Relaxed surfaces of Sr2PdZn (R3m)

Miller indices refer to the conventional cell with roughly a = 4.5 Å, c = 23.3 Å. A slab's termination, or an adsorbate's site, needn't be the most stable one. Unless it was free, the lattice is the bulk crystal's, which may come from another functional.

A (0001) slab (1 Pd, 2 Sr and 1 Zn atoms), relaxed in RPBE:
4
Lattice="4.4015 0 0 -2.2007 3.8118 0 0 0 19.5806" pbc="T T F"
Sr 0 0 7.703
Pd 2.201 1.271 9.779
Zn 0 2.541 9.794
Sr 0 0 11.876

A (0001) slab with CO added as an adsorbate (1 C, 1 O, 3 Pd, 6 Sr and 3 Zn atoms), relaxed in RPBE with the first 9 atoms held:
14
Lattice="0 7.6236 0 -6.6022 3.8118 0 0 0 19.5806" pbc="T T F"
Sr 0 0 6.453
Sr -2.201 3.812 6.453
Sr -4.401 7.624 6.453
Pd -2.201 1.271 8.529
Zn -4.401 2.541 8.544
Zn 0 2.541 8.544
Pd -4.401 5.082 8.529
Pd 0 5.082 8.529
Zn -2.201 6.353 8.544
Sr -2.221 3.783 10.678
Sr -4.356 7.65 10.659
Sr -0.035 7.62 10.678
C -2.359 8.803 11.814
O -1.353 1.76 12.248

A (0001) slab with CO added as an adsorbate (1 C, 1 O, 3 Pd, 6 Sr and 3 Zn atoms), relaxed in RPBE with the first 9 atoms held:
14
Lattice="0 7.6236 0 -6.6022 3.8118 0 0 0 19.5806" pbc="T T F"
Sr 0 0 6.453
Sr -2.201 3.812 6.453
Sr -4.401 7.624 6.453
Pd -2.201 1.271 8.529
Zn -4.401 2.541 8.544
Zn 0 2.541 8.544
Pd -4.401 5.082 8.529
Pd 0 5.082 8.529
Zn -2.201 6.353 8.544
Sr 0 0.063 10.666
Sr -2.168 3.791 10.674
Sr -4.434 7.603 10.674
C 0 2.343 11.937
O 0 3.495 12.37

A (0001) slab with CO added as an adsorbate (1 C, 1 O, 3 Pd, 6 Sr and 3 Zn atoms), relaxed in RPBE with the first 9 atoms held:
14
Lattice="0 7.6236 0 -6.6022 3.8118 0 0 0 19.5806" pbc="T T F"
Sr 0 0 6.453
Sr -2.201 3.812 6.453
Sr -4.401 7.624 6.453
Pd -2.201 1.271 8.529
Zn -4.401 2.541 8.544
Zn 0 2.541 8.544
Pd -4.401 5.082 8.529
Pd 0 5.082 8.529
Zn -2.201 6.353 8.544
Sr 0 0 10.634
Sr -2.201 3.812 10.616
Sr -4.401 7.624 10.616
C 0 0 13.475
O 0 0 14.628

A (0001) slab (2 Pd, 4 Sr and 2 Zn atoms), relaxed in r2SCAN+rVV10 with the first 2 atoms held:
8
Lattice="4.4015 0 0 -2.2007 3.8118 0 0 0 27.2653" pbc="T T F"
Sr 0 0 11.761
Sr 0 2.541 15.504
Sr 0 0 7.746
Pd 2.201 1.271 9.643
Zn 0 2.541 9.725
Zn 2.201 1.271 17.539
Pd 0 0 17.608
Sr 0 2.541 19.513
